Relaxed surfaces of Zr4C3 (C2/m)

Miller indices refer to the conventional cell with roughly a = 11.0 Å, b = 3.3 Å, c = 5.7 Å, beta = 100.0°. A slab's termination, or an adsorbate's site, needn't be the most stable one. Unless it was free, the lattice is the bulk crystal's, which may come from another functional.

A (101) slab (12 C and 16 Zr atoms), relaxed in r2SCAN:
28
Lattice="3.3511 0 0 0 13.3342 0 0 0 22.1637" pbc="T T F"
Zr 0 3.528 7.644
C 1.676 4.996 7.567
C 1.676 8.398 7.577
Zr 0 9.956 7.589
C 1.676 11.7 7.598
Zr 0 6.736 7.662
Zr 0 13.167 7.663
C 0 3.357 9.853
Zr 1.676 5.005 9.886
C 0 6.725 9.902
Zr 1.676 8.238 9.932
C 0 13.3 9.886
Zr 1.676 1.706 9.953
Zr 1.676 11.77 9.965
Zr 0 3.256 12.199
Zr 0 6.788 12.232
Zr 0 13.32 12.211
C 1.676 1.726 12.278
C 1.676 8.301 12.261
Zr 0 10.021 12.278
C 1.676 11.669 12.311
Zr 1.676 1.859 14.5
Zr 1.676 8.29 14.501
Zr 1.676 11.498 14.519
C 0 3.326 14.566
Zr 1.676 5.07 14.574
C 0 6.628 14.587
C 0 10.03 14.597

A (101) slab with H added as an adsorbate (24 C, 1 H and 32 Zr atoms), relaxed in r2SCAN with the first 28 atoms held:
57
Lattice="6.7022 0 0 0 13.3342 0 0 0 22.1637" pbc="T T F"
C 1.676 4.996 6.317
C 5.027 4.996 6.317
C 1.676 8.398 6.327
C 5.027 8.398 6.327
Zr 0 9.956 6.339
Zr 3.351 9.956 6.339
C 1.676 11.7 6.348
C 5.027 11.7 6.348
Zr 0 3.528 6.394
Zr 3.351 3.528 6.394
Zr 0 6.736 6.412
Zr 3.351 6.736 6.412
Zr 0 13.167 6.413
Zr 3.351 13.167 6.413
C 0 3.357 8.603
C 3.351 3.357 8.603
Zr 1.676 5.005 8.636
Zr 5.027 5.005 8.636
C 0 13.3 8.636
C 3.351 13.3 8.636
Zr 1.676 1.706 8.703
Zr 5.027 1.706 8.703
C 0 6.725 8.652
C 3.351 6.725 8.652
Zr 1.676 8.238 8.682
Zr 5.027 8.238 8.682
Zr 1.676 11.77 8.715
Zr 5.027 11.77 8.715
Zr 3.351 3.257 10.947
Zr 0 13.315 10.944
C 1.674 1.719 11.022
C 5.029 1.719 11.022
Zr 0 3.255 10.951
Zr 0 6.787 10.983
Zr 3.351 6.786 10.982
C 1.675 8.297 11.016
C 5.027 8.297 11.016
Zr 0 10.018 11.028
Zr 3.351 10.016 11.026
Zr 3.351 13.318 10.955
C 1.675 11.669 11.056
C 5.028 11.669 11.056
H 0 0.01 13.235
Zr 1.689 1.859 13.244
Zr 5.013 1.859 13.244
C 0 3.306 13.332
C 3.351 3.325 13.33
Zr 1.677 5.063 13.328
Zr 5.025 5.063 13.328
C 0 6.624 13.341
C 3.351 6.624 13.335
Zr 1.676 8.285 13.253
Zr 5.026 8.285 13.253
Zr 1.688 11.489 13.266
Zr 5.015 11.489 13.266
C 0 10.042 13.359
C 3.351 10.026 13.357

A (101) slab with H added as an adsorbate (24 C, 1 H and 32 Zr atoms), relaxed in r2SCAN with the first 28 atoms held:
57
Lattice="6.7022 0 0 0 13.3342 0 0 0 22.1637" pbc="T T F"
C 1.676 4.996 6.317
C 5.027 4.996 6.317
C 1.676 8.398 6.327
C 5.027 8.398 6.327
Zr 0 9.956 6.339
Zr 3.351 9.956 6.339
C 1.676 11.7 6.348
C 5.027 11.7 6.348
Zr 0 3.528 6.394
Zr 3.351 3.528 6.394
Zr 0 6.736 6.412
Zr 3.351 6.736 6.412
Zr 0 13.167 6.413
Zr 3.351 13.167 6.413
C 0 3.357 8.603
C 3.351 3.357 8.603
Zr 1.676 5.005 8.636
Zr 5.027 5.005 8.636
C 0 13.3 8.636
C 3.351 13.3 8.636
Zr 1.676 1.706 8.703
Zr 5.027 1.706 8.703
C 0 6.725 8.652
C 3.351 6.725 8.652
Zr 1.676 8.238 8.682
Zr 5.027 8.238 8.682
Zr 1.676 11.77 8.715
Zr 5.027 11.77 8.715
Zr 3.357 13.318 10.948
Zr 6.696 13.318 10.948
C 1.676 1.705 11.022
C 5.027 1.735 11.017
Zr 0.013 3.248 10.957
Zr 3.338 3.248 10.957
Zr 0.002 6.79 10.989
Zr 3.349 6.79 10.989
C 1.676 8.305 11.026
C 5.027 8.299 11.022
Zr 0.008 10.027 11.046
Zr 3.343 10.027 11.046
C 1.676 11.68 11.049
C 5.027 11.662 11.045
Zr 5.027 1.859 13.238
Zr 1.676 1.776 13.282
C 3.354 3.308 13.315
C 6.699 3.308 13.315
Zr 1.676 5.054 13.347
Zr 5.027 5.064 13.338
C 0.002 6.625 13.341
C 3.349 6.625 13.341
Zr 1.676 8.305 13.263
Zr 5.027 8.295 13.257
Zr 5.027 11.507 13.266
Zr 1.676 11.581 13.303
C 3.354 10.056 13.351
C 6.699 10.056 13.351
H 1.676 0.026 14.493

A (101) slab with N added as an adsorbate (24 C, 1 N and 32 Zr atoms), relaxed in r2SCAN with the first 28 atoms held:
57
Lattice="6.7022 0 0 0 13.3342 0 0 0 22.1637" pbc="T T F"
C 1.676 4.996 6.317
C 5.027 4.996 6.317
C 1.676 8.398 6.327
C 5.027 8.398 6.327
Zr 0 9.956 6.339
Zr 3.351 9.956 6.339
C 1.676 11.7 6.348
C 5.027 11.7 6.348
Zr 0 3.528 6.394
Zr 3.351 3.528 6.394
Zr 0 6.736 6.412
Zr 3.351 6.736 6.412
Zr 0 13.167 6.413
Zr 3.351 13.167 6.413
C 0 3.357 8.603
C 3.351 3.357 8.603
Zr 1.676 5.005 8.636
Zr 5.027 5.005 8.636
C 0 13.3 8.636
C 3.351 13.3 8.636
Zr 1.676 1.706 8.703
Zr 5.027 1.706 8.703
C 0 6.725 8.652
C 3.351 6.725 8.652
Zr 1.676 8.238 8.682
Zr 5.027 8.238 8.682
Zr 1.676 11.77 8.715
Zr 5.027 11.77 8.715
Zr 3.351 3.263 10.94
Zr 0 13.315 10.946
C 1.679 1.718 11.017
C 5.023 1.718 11.017
Zr 0 3.238 10.983
Zr 0 6.79 10.994
Zr 3.351 6.785 10.993
C 1.673 8.302 11.03
C 5.029 8.302 11.03
Zr 3.351 10.014 11.024
C 1.675 11.671 11.041
C 5.027 11.671 11.04
Zr 3.351 13.319 10.999
Zr 0 10.035 11.079
Zr 1.754 1.754 13.234
Zr 4.948 1.753 13.234
C 0 3.31 13.328
C 3.351 3.302 13.296
C 0 6.62 13.345
C 3.351 6.621 13.341
Zr 1.671 8.318 13.269
Zr 5.032 8.318 13.269
C 0 10.05 13.348
C 3.351 10.055 13.343
Zr 1.754 11.603 13.256
Zr 4.948 11.604 13.256
N 3.352 0.016 13.354
Zr 1.663 5.035 13.357
Zr 5.04 5.035 13.357

A (101) slab with H added as an adsorbate (24 C, 1 H and 32 Zr atoms), relaxed in HSE06+D4 with the first 28 atoms held:
57
Lattice="6.7022 0 0 0 13.3342 0 0 0 22.1637" pbc="T T F"
C 1.676 4.996 6.317
C 5.027 4.996 6.317
C 1.676 8.398 6.327
C 5.027 8.398 6.327
Zr 0 9.956 6.339
Zr 3.351 9.956 6.339
C 1.676 11.7 6.348
C 5.027 11.7 6.348
Zr 0 3.528 6.394
Zr 3.351 3.528 6.394
Zr 0 6.736 6.412
Zr 3.351 6.736 6.412
Zr 0 13.167 6.413
Zr 3.351 13.167 6.413
C 0 3.357 8.603
C 3.351 3.357 8.603
Zr 1.676 5.005 8.636
Zr 5.027 5.005 8.636
C 0 13.3 8.636
C 3.351 13.3 8.636
Zr 1.676 1.706 8.703
Zr 5.027 1.706 8.703
C 0 6.725 8.652
C 3.351 6.725 8.652
Zr 1.676 8.238 8.682
Zr 5.027 8.238 8.682
Zr 1.676 11.77 8.715
Zr 5.027 11.77 8.715
Zr 0 3.243 10.917
Zr 3.351 3.245 10.912
Zr 0 13.314 10.921
Zr 3.351 13.315 10.933
C 1.674 1.717 10.999
C 5.028 1.717 10.999
Zr 0 6.808 10.951
Zr 3.351 6.807 10.951
C 1.675 8.313 10.977
C 5.027 8.313 10.977
Zr 0 10.022 10.993
Zr 3.351 10.019 10.989
C 1.674 11.671 11.032
C 5.028 11.671 11.032
H 0 0.027 13.232
Zr 1.688 1.889 13.198
Zr 5.014 1.889 13.198
Zr 1.676 5.078 13.237
Zr 5.026 5.078 13.237
Zr 1.676 8.29 13.201
Zr 5.026 8.29 13.201
Zr 1.689 11.467 13.215
Zr 5.013 11.467 13.215
C 0 3.326 13.271
C 3.351 3.34 13.27
C 0 6.63 13.28
C 3.351 6.63 13.273
C 0 10.034 13.313
C 3.351 10.021 13.308

A (101) slab with N added as an adsorbate (24 C, 1 N and 32 Zr atoms), relaxed in HSE06+D4 with the first 28 atoms held:
57
Lattice="6.7022 0 0 0 13.3342 0 0 0 22.1637" pbc="T T F"
C 1.676 4.996 6.317
C 5.027 4.996 6.317
C 1.676 8.398 6.327
C 5.027 8.398 6.327
Zr 0 9.956 6.339
Zr 3.351 9.956 6.339
C 1.676 11.7 6.348
C 5.027 11.7 6.348
Zr 0 3.528 6.394
Zr 3.351 3.528 6.394
Zr 0 6.736 6.412
Zr 3.351 6.736 6.412
Zr 0 13.167 6.413
Zr 3.351 13.167 6.413
C 0 3.357 8.603
C 3.351 3.357 8.603
Zr 1.676 5.005 8.636
Zr 5.027 5.005 8.636
C 0 13.3 8.636
C 3.351 13.3 8.636
Zr 1.676 1.706 8.703
Zr 5.027 1.706 8.703
C 0 6.725 8.652
C 3.351 6.725 8.652
Zr 1.676 8.238 8.682
Zr 5.027 8.238 8.682
Zr 1.676 11.77 8.715
Zr 5.027 11.77 8.715
Zr 3.351 3.252 10.908
Zr 0 13.314 10.922
C 1.679 1.711 10.991
C 5.024 1.711 10.99
Zr 0 3.227 10.952
Zr 0 6.81 10.962
Zr 3.351 6.805 10.964
C 1.673 8.316 10.989
C 5.029 8.316 10.989
Zr 0 10.04 11.037
Zr 3.351 10.024 10.979
C 1.673 11.674 11.006
C 5.029 11.674 11.006
Zr 3.351 13.319 10.978
Zr 1.76 1.765 13.191
Zr 4.942 1.764 13.191
C 3.351 3.312 13.239
Zr 1.672 8.33 13.213
Zr 5.03 8.33 13.213
Zr 1.758 11.591 13.205
Zr 4.943 11.592 13.205
N 3.352 0.026 13.299
C 0 3.31 13.261
Zr 1.664 5.045 13.275
Zr 5.039 5.045 13.275
C 0 6.624 13.286
C 3.351 6.625 13.28
C 3.351 10.05 13.297
C 0 10.056 13.295
